Relaxed structures: Ccce AuSn4(110) on Cmcm TlI(001)

2 cells of AuSn4(110) on 3 of TlI(001), with [1-12] along [310]; the film is strained by +2.1% and −1.4% in the plane and −0.3% along its normal. The learned potential PET-MAD placed the film on the substrate, for up to three pairs of terminations. DFT then relaxed up to 6 Å on each side of the interface, with the rest of the substrate held and the rest of the film rigid, and the same atoms of each slab alone.

The interface (10 Au, 21 I, 40 Sn and 21 Tl atoms), relaxed in r2SCAN+rVV10:
92
Lattice="6.8889 6.4261 0 -6.8889 6.4261 0 0 0 44.8" pbc="T T F"
I -4.596 7.952 6.732
I -0.004 7.952 6.732
I 4.589 7.952 6.732
Tl -2.304 4.949 6.803
Tl 2.289 4.949 6.803
Tl -0.007 11.375 6.803
Tl -0.001 1.307 9.318
I -4.596 4.619 9.348
I -0.003 4.618 9.348
I 4.589 4.618 9.348
Tl -2.298 7.733 9.318
Tl 2.295 7.733 9.318
Tl -2.296 5.073 12.024
Tl 2.296 5.073 12.024
I -4.593 8.178 12.024
I 0 8.178 12.024
I 4.593 8.178 12.024
Tl 0 11.499 12.024
Tl 0 1.353 14.631
I -4.593 4.674 14.631
I 0 4.674 14.631
I 4.593 4.674 14.631
Tl -2.296 7.779 14.631
Tl 2.296 7.779 14.631
Tl -2.296 5.073 17.239
Tl 2.296 5.073 17.239
I -4.593 8.178 17.239
I 0 8.178 17.239
I 4.593 8.178 17.239
Tl 0 11.499 17.239
Tl -0.034 1.336 19.767
Tl -2.261 7.713 19.76
Tl 2.323 7.717 19.782
I -4.619 4.622 19.903
I 0.034 4.624 19.864
I 4.616 4.605 19.926
I 0.018 7.982 22.271
I 4.637 8.113 22.33
I -4.613 7.965 22.372
Tl -2.334 5.199 22.509
Tl 0.021 11.538 22.53
Tl 2.518 5.409 22.613
Sn 1.922 9.509 24.943
Sn 1.889 2.866 25.049
Sn -1.07 2.766 25.409
Au 3.814 4.784 25.407
Sn -1.088 9.243 25.404
Au -2.908 4.827 25.489
Sn 6.116 6.194 25.979
Sn -0.615 6.276 25.994
Sn 2.701 7.076 26.453
Sn -4.066 7.008 26.638
Sn -3.748 3.556 27.914
Sn 3.228 3.646 27.967
Au -1.683 8.01 28.032
Au 5.174 7.98 28.014
Sn 0.167 10.267 28.034
Sn 0.199 3.804 28.089
Sn -6.081 6.926 28.923
Sn 0.833 6.929 28.889
Sn -2.612 5.865 29.596
Sn 4.3 5.893 29.633
Sn -2.11 2.708 30.566
Sn -2.11 9.134 30.566
Au -0.19 4.861 30.761
Au -0.19 11.287 30.761
Sn 1.741 2.717 30.937
Sn 1.741 9.143 30.937
Sn -4.623 5.916 31.891
Sn 2.266 5.916 31.891
Sn -1.035 7.02 32.466
Sn 5.854 7.02 32.466
Sn -0.524 3.787 33.532
Sn -0.524 10.213 33.532
Au 1.354 1.644 33.627
Au 1.354 8.07 33.627
Sn -3.544 3.708 33.773
Sn 3.345 3.707 33.773
Sn -3.037 7.098 34.655
Sn 3.852 7.098 34.655
Sn 0.339 6.044 35.405
Sn 0.339 12.47 35.405
Sn 1.06 2.713 36.347
Au -4.065 4.896 36.252
Au 2.824 4.896 36.252
Sn 1.06 9.139 36.347
Sn -1.976 3.062 36.566
Sn -1.976 9.488 36.566
Sn -2.01 6.584 37.494
Sn 4.879 6.584 37.494
Sn -5.174 6.726 38.094
Sn 1.715 6.726 38.094

The strained slab of Ccce AuSn4(110) alone (10 Au and 40 Sn atoms), relaxed in r2SCAN+rVV10:
50
Lattice="6.8889 6.4261 0 -6.8889 6.4261 0 0 0 26.88" pbc="T T F"
Sn 2.024 3.151 6.875
Sn 2.025 9.575 6.877
Sn -0.954 2.951 7.311
Sn -0.953 9.374 7.311
Au -2.858 4.919 7.532
Au 4.033 4.917 7.53
Sn -0.566 6.402 7.783
Sn 6.321 6.405 7.781
Sn -4.197 7.109 8.359
Sn 2.698 7.109 8.362
Sn -3.634 3.501 9.84
Sn 3.255 3.5 9.838
Au -1.627 1.519 9.908
Sn 0.319 3.736 9.943
Au -1.627 7.945 9.908
Sn 0.319 10.163 9.942
Sn -6.058 6.819 10.768
Sn 0.832 6.819 10.769
Sn -2.564 5.813 11.506
Sn 4.325 5.812 11.505
Sn -2.096 2.601 12.465
Sn -2.096 9.027 12.465
Au -0.177 4.754 12.659
Au -0.177 11.18 12.659
Sn 1.754 2.611 12.836
Sn 1.754 9.037 12.836
Sn -4.61 5.81 13.79
Sn 2.279 5.81 13.79
Sn -1.022 6.913 14.365
Sn 5.867 6.913 14.365
Sn -0.511 3.68 15.43
Sn -0.511 10.106 15.43
Au 1.368 1.538 15.525
Au 1.368 7.964 15.525
Sn -3.531 3.601 15.672
Sn 3.358 3.601 15.672
Sn -3.024 6.991 16.554
Sn 3.865 6.991 16.554
Sn 0.352 5.937 17.304
Sn 0.352 12.364 17.304
Sn 1.074 2.606 18.246
Au -4.052 4.79 18.151
Au 2.837 4.79 18.151
Sn 1.074 9.033 18.246
Sn -1.963 2.955 18.465
Sn -1.963 9.381 18.465
Sn -1.996 6.478 19.393
Sn 4.893 6.478 19.393
Sn -5.16 6.619 19.993
Sn 1.729 6.619 19.993

The interface (10 Au, 21 I, 40 Sn and 21 Tl atoms), relaxed in r2SCAN+rVV10:
92
Lattice="6.8889 6.4261 0 -6.8889 6.4261 0 0 0 44.8" pbc="T T F"
Tl -2.304 4.949 6.84
Tl 2.289 4.949 6.84
I -4.596 7.952 6.769
I -0.004 7.952 6.769
I 4.589 7.952 6.769
Tl -0.007 11.375 6.84
Tl -0.001 1.307 9.355
I -4.596 4.619 9.384
I -0.003 4.618 9.384
I 4.589 4.618 9.384
Tl -2.298 7.733 9.355
Tl 2.295 7.733 9.355
Tl -2.296 5.073 12.06
Tl 2.296 5.073 12.06
I -4.593 8.178 12.06
I 0 8.178 12.06
I 4.593 8.178 12.06
Tl 0 11.499 12.06
Tl 0 1.353 14.668
I -4.593 4.674 14.668
I 0 4.674 14.668
I 4.593 4.674 14.668
Tl -2.296 7.779 14.668
Tl 2.296 7.779 14.668
Tl -2.296 5.073 17.276
Tl 2.296 5.073 17.276
I -4.593 8.178 17.276
I 0 8.178 17.276
I 4.593 8.178 17.276
Tl 0 11.499 17.276
Tl -2.283 7.743 19.849
Tl 2.312 7.917 19.807
Tl -0.057 1.23 19.856
I 0.008 4.608 19.852
I -4.595 4.679 19.927
I 4.631 4.639 19.983
Tl 2.263 5.491 22.222
I -4.68 7.868 22.39
I 4.651 8.168 22.406
I -0.053 8.186 22.509
Tl -2.182 5.235 22.555
Tl -0.358 11.657 23.065
Sn -4.279 4.037 24.97
Sn 2.823 4.126 25.135
Sn -4.141 7.63 25.462
Sn 2.732 7.592 25.701
Sn -0.304 7.853 25.837
Au -2.171 5.774 25.941
Sn -0.2 1.476 25.982
Au 4.863 5.824 26.049
Sn 0.208 4.494 26.549
Sn 0.248 10.874 26.732
Sn -3.078 3.678 27.704
Sn 3.868 3.659 27.853
Sn -2.668 6.972 28.54
Sn 1.144 6.726 28.586
Sn 4.176 7.069 28.578
Au -0.568 2.628 28.665
Sn -5.728 6.766 28.674
Au -0.56 8.975 28.709
Sn 1.722 3.662 29.846
Sn 1.749 10.057 29.814
Sn -1.522 4.774 30.404
Sn -1.521 11.2 30.404
Sn -1.005 1.54 31.356
Sn -1.005 7.967 31.356
Au -5.954 5.829 31.534
Au 0.935 5.828 31.534
Sn -4.042 7.98 31.727
Sn 2.847 7.98 31.727
Sn -3.509 4.771 32.689
Sn 3.38 4.771 32.689
Sn 0.115 3.668 33.199
Sn 0.115 10.094 33.199
Au 2.441 2.613 34.388
Sn -6.241 6.789 34.39
Sn 0.648 6.789 34.39
Sn -2.356 7.024 34.435
Sn 4.533 7.024 34.435
Au 2.441 9.039 34.388
Sn -1.916 3.576 35.331
Sn -1.916 10.002 35.331
Sn 1.599 4.555 36.358
Sn 1.599 10.981 36.358
Au -2.882 5.775 36.918
Au 4.007 5.775 36.918
Sn -4.74 7.856 37.038
Sn 2.149 7.856 37.038
Sn -0.885 1.227 37.274
Sn -0.885 7.653 37.274
Sn -0.883 4.161 38.083
Sn -0.883 10.587 38.083

The strained slab of Ccce AuSn4(110) alone (10 Au and 40 Sn atoms), relaxed in r2SCAN+rVV10:
50
Lattice="6.8889 6.4261 0 -6.8889 6.4261 0 0 0 26.88" pbc="T T F"
Sn -4.196 4.182 6.897
Sn 2.693 4.182 6.898
Sn -4.16 7.703 7.605
Sn 2.73 7.704 7.604
Sn -0.281 1.449 7.886
Sn -0.281 7.874 7.886
Au -2.164 5.819 8.033
Au 4.725 5.819 8.032
Sn 0.188 4.47 8.524
Sn 0.188 10.896 8.523
Sn -3.135 3.617 9.638
Sn 3.754 3.617 9.638
Sn -5.775 6.762 10.496
Sn 1.114 6.762 10.497
Sn -2.731 7.046 10.546
Sn 4.158 7.046 10.546
Au -0.609 2.607 10.583
Au -0.609 9.034 10.583
Sn 1.709 3.621 11.742
Sn 1.709 10.047 11.742
Sn -1.516 4.758 12.308
Sn -1.516 11.184 12.308
Sn -1 1.524 13.26
Sn -1 7.95 13.26
Au -5.948 5.812 13.438
Au 0.941 5.812 13.438
Sn -4.037 7.964 13.631
Sn 2.852 7.964 13.631
Sn -3.504 4.755 14.593
Sn 3.385 4.755 14.593
Sn 0.12 3.651 15.103
Sn 0.12 10.077 15.103
Au 2.446 2.597 16.292
Sn -6.236 6.772 16.294
Sn 0.653 6.772 16.294
Sn -2.351 7.008 16.339
Sn 4.538 7.008 16.339
Au 2.446 9.023 16.292
Sn -1.911 3.56 17.235
Sn -1.911 9.986 17.235
Sn 1.604 4.539 18.262
Sn 1.605 10.965 18.262
Au -2.876 5.759 18.822
Au 4.013 5.759 18.822
Sn -4.735 7.84 18.942
Sn 2.154 7.84 18.942
Sn -0.88 1.211 19.178
Sn -0.88 7.637 19.178
Sn -0.877 4.144 19.987
Sn -0.877 10.57 19.987

The interface (10 Au, 21 I, 40 Sn and 21 Tl atoms), relaxed in r2SCAN+rVV10:
92
Lattice="6.8889 6.4261 0 -6.8889 6.4261 0 0 0 46.08" pbc="T T F"
I -4.596 7.952 7.128
I -0.004 7.952 7.128
I 4.589 7.952 7.128
Tl -2.304 4.949 7.199
Tl 2.289 4.949 7.199
Tl -0.007 11.375 7.199
Tl -0.001 1.307 9.714
I -4.596 4.619 9.744
I -0.003 4.618 9.744
I 4.589 4.618 9.744
Tl -2.298 7.733 9.714
Tl 2.295 7.733 9.714
Tl -2.296 5.073 12.419
Tl 2.296 5.073 12.419
I -4.593 8.178 12.419
I 0 8.178 12.419
I 4.593 8.178 12.419
Tl 0 11.499 12.419
Tl 0 1.353 15.027
I -4.593 4.674 15.027
I 0 4.674 15.027
I 4.593 4.674 15.027
Tl -2.296 7.779 15.027
Tl 2.296 7.779 15.027
Tl -2.296 5.073 17.635
Tl 2.296 5.073 17.635
I -4.593 8.178 17.635
I 0 8.178 17.635
I 4.593 8.178 17.635
Tl 0 11.499 17.635
Tl 2.326 7.743 20.13
Tl 0.02 1.359 20.238
I 0.063 4.628 20.239
Tl -2.355 7.806 20.228
I -4.665 4.667 20.255
I 4.581 4.658 20.35
Tl -2.28 5.242 22.704
I 0.131 7.941 22.675
I 4.396 8.124 22.732
Tl 2.267 5 23.004
I -4.53 8.058 23.009
Tl -0.082 11.995 22.986
Sn -0.544 3.166 24.923
Sn -0.919 9.52 25.075
Sn -2.735 5.26 26.053
Sn 4.104 5.399 26.152
Sn 1.093 11.57 26.426
Au -0.793 0.887 26.522
Sn 1.058 5.286 26.618
Au -1.004 7.321 26.693
Sn 1.482 8.645 27.219
Sn 1.562 2.261 27.267
Sn -1.975 3.038 27.895
Sn -2.02 9.548 28.079
Sn 5.453 6.155 28.994
Sn -1.592 6.034 29.06
Au 0.499 10.483 29.231
Au 0.454 4.049 29.259
Sn 2.415 6.229 29.33
Sn -4.581 6.255 29.336
Sn 2.877 9.339 30.247
Sn 2.863 2.992 30.331
Sn -0.441 1.943 30.931
Sn -0.441 8.369 30.931
Sn 0.076 5.177 31.883
Sn 0.076 11.603 31.883
Au -4.873 7.315 32.062
Au 2.016 7.315 32.062
Sn -2.962 5.163 32.254
Sn 3.927 5.163 32.254
Sn -2.428 8.372 33.216
Sn 4.461 8.372 33.216
Sn 1.145 3.02 33.785
Sn 1.145 9.446 33.785
Sn -5.223 6.307 34.781
Sn 1.666 6.307 34.781
Au -3.354 4.103 34.855
Au 3.535 4.103 34.855
Sn -1.343 6.104 35.059
Sn 5.546 6.104 35.059
Sn -0.847 3.129 36.11
Sn -0.847 9.555 36.11
Sn -4.447 8.684 36.768
Sn 2.442 8.684 36.768
Au -2.04 7.374 37.439
Au 4.849 7.374 37.439
Sn -3.832 5.212 37.573
Sn 3.057 5.212 37.573
Sn -0.103 5.441 37.973
Sn -0.103 11.867 37.973
Sn -1.99 3.222 39.022
Sn -1.99 9.648 39.022

The strained slab of Ccce AuSn4(110) alone (10 Au and 40 Sn atoms), relaxed in r2SCAN+rVV10:
50
Lattice="6.8889 6.4261 0 -6.8889 6.4261 0 0 0 28" pbc="T T F"
Sn -0.805 3.137 6.944
Sn -0.803 9.563 6.942
Sn -2.776 5.289 7.978
Sn 4.114 5.289 7.975
Sn 1.01 5.144 8.434
Sn 1.009 11.57 8.435
Au -0.934 7.284 8.533
Au 5.955 7.283 8.534
Sn 1.45 2.219 9.177
Sn 1.45 8.645 9.178
Sn -1.971 3.068 9.905
Sn -1.971 9.495 9.903
Sn -1.586 6.036 10.929
Sn 5.301 6.035 10.929
Au 0.472 4.036 11.2
Au 0.471 10.462 11.2
Sn -4.582 6.225 11.268
Sn 2.306 6.225 11.267
Sn 2.855 2.919 12.228
Sn 2.854 9.346 12.229
Sn -0.458 1.895 12.864
Sn -0.458 8.321 12.864
Sn 0.058 5.129 13.816
Sn 0.058 11.555 13.816
Au -4.89 7.267 13.995
Au 1.998 7.267 13.995
Sn -2.979 5.115 14.188
Sn 3.91 5.115 14.188
Sn -2.446 8.324 15.15
Sn 4.443 8.324 15.15
Sn 1.128 2.972 15.718
Sn 1.128 9.398 15.718
Sn -5.24 6.259 16.714
Sn 1.649 6.259 16.714
Au -3.371 4.055 16.788
Au 3.518 4.055 16.788
Sn -1.36 6.056 16.993
Sn 5.529 6.056 16.993
Sn -0.864 3.08 18.043
Sn -0.864 9.507 18.043
Sn -4.465 8.636 18.701
Sn 2.424 8.636 18.701
Au -2.057 7.326 19.372
Au 4.832 7.326 19.372
Sn -3.849 5.164 19.507
Sn 3.039 5.164 19.507
Sn -0.121 5.392 19.906
Sn -0.121 11.818 19.906
Sn -2.007 3.174 20.955
Sn -2.007 9.6 20.955
